Relaxed crystal structures

La2MgTiO6 (P21/c), relaxed in HSE06:
{"group": "P2_1/n", "cell": {"a": 5.538, "b": 5.59, "c": 7.849, "beta": 90.09}, "sites": [["La", "4e", 0.9922, 0.0358, 0.2495], ["Mg", "2c", 0, 0.5, 0], ["Ti", "2b", 0.5, 0, 0], ["O", "4e", 0.0794, 0.4804, 0.2579], ["O", "4e", 0.7057, 0.2792, 0.0434], ["O", "4e", 0.2225, 0.2062, 0.9587]]}

SrLaAlTiO6 (R3), relaxed in HSE06:
{"group": "R3", "cell": {"a": 5.431, "c": 13.254}, "sites": [["Al", "3a", 0, 0, 0], ["Ti", "3a", 0, 0, 0.5006], ["Sr", "3a", 0, 0, 0.2501], ["La", "3a", 0, 0, 0.7506], ["O", "9b", 0.5297, 0.0034, 0.2504], ["O", "9b", 0.4595, 0.9967, 0.7489]]}

SrAcAlTiO6 (F-43m), relaxed in HSE06:
{"group": "F-43m", "cell": {"a": 7.737}, "sites": [["Sr", "4a", 0, 0, 0], ["Al", "4c", 0.25, 0.25, 0.25], ["Ac", "4b", 0.5, 0.5, 0.5], ["Ti", "4d", 0.75, 0.75, 0.75], ["O", "24g", 0.0022, 0.25, 0.25]]}

Sr2TiGeO6 (Fm-3m), relaxed in HSEsol:
{"group": "Fm-3m", "cell": {"a": 7.624}, "sites": [["Ge", "4a", 0, 0, 0], ["Ti", "4b", 0.5, 0.5, 0.5], ["Sr", "8c", 0.25, 0.25, 0.25], ["O", "24e", 0.2465, 0, 0]]}

Ac2AlTiO5N (I4mm), relaxed in HSE06:
{"group": "I4mm", "cell": {"a": 5.511, "c": 7.973}, "sites": [["Al", "2a", 0, 0, 0], ["Ti", "2a", 0, 0, 0.4797], ["N", "2a", 0, 0, 0.2534], ["O", "2a", 0, 0, 0.7628], ["O", "8c", 0.2472, 0.2472, 0.0053], ["Ac", "4b", 0, 0.5, 0.2438]]}

SrAcAlTiO6 (P4/nmm), relaxed in HSE06:
{"group": "P4/nmm", "origin": 2, "cell": {"a": 5.47, "c": 7.754}, "sites": [["Ac", "2a", 0.75, 0.25, 0], ["Sr", "2b", 0.75, 0.25, 0.5], ["Al", "2c", 0.25, 0.25, 0.253], ["Ti", "2c", 0.25, 0.25, 0.7379], ["O", "2c", 0.25, 0.25, 0.0031], ["O", "2c", 0.25, 0.25, 0.4971], ["O", "8j", 0.4981, 0.4981, 0.2468]]}

SrAcAlTiO6 (R3m), relaxed in HSE06:
{"group": "R3m", "cell": {"a": 5.469, "c": 26.906}, "sites": [["Al", "3a", 0, 0, 0], ["Al", "3a", 0, 0, 0.7476], ["Ti", "3a", 0, 0, 0.5004], ["Ti", "3a", 0, 0, 0.2527], ["Ac", "3a", 0, 0, 0.3743], ["Ac", "3a", 0, 0, 0.1232], ["Sr", "3a", 0, 0, 0.8761], ["Sr", "3a", 0, 0, 0.6269], ["O", "9b", 0.5005, 0.4995, 0.1229], ["O", "9b", 0.5012, 0.4988, 0.3747], ["O", "9b", 0.4995, 0.5005, 0.6251], ["O", "9b", 0.4988, 0.5012, 0.8733]]}
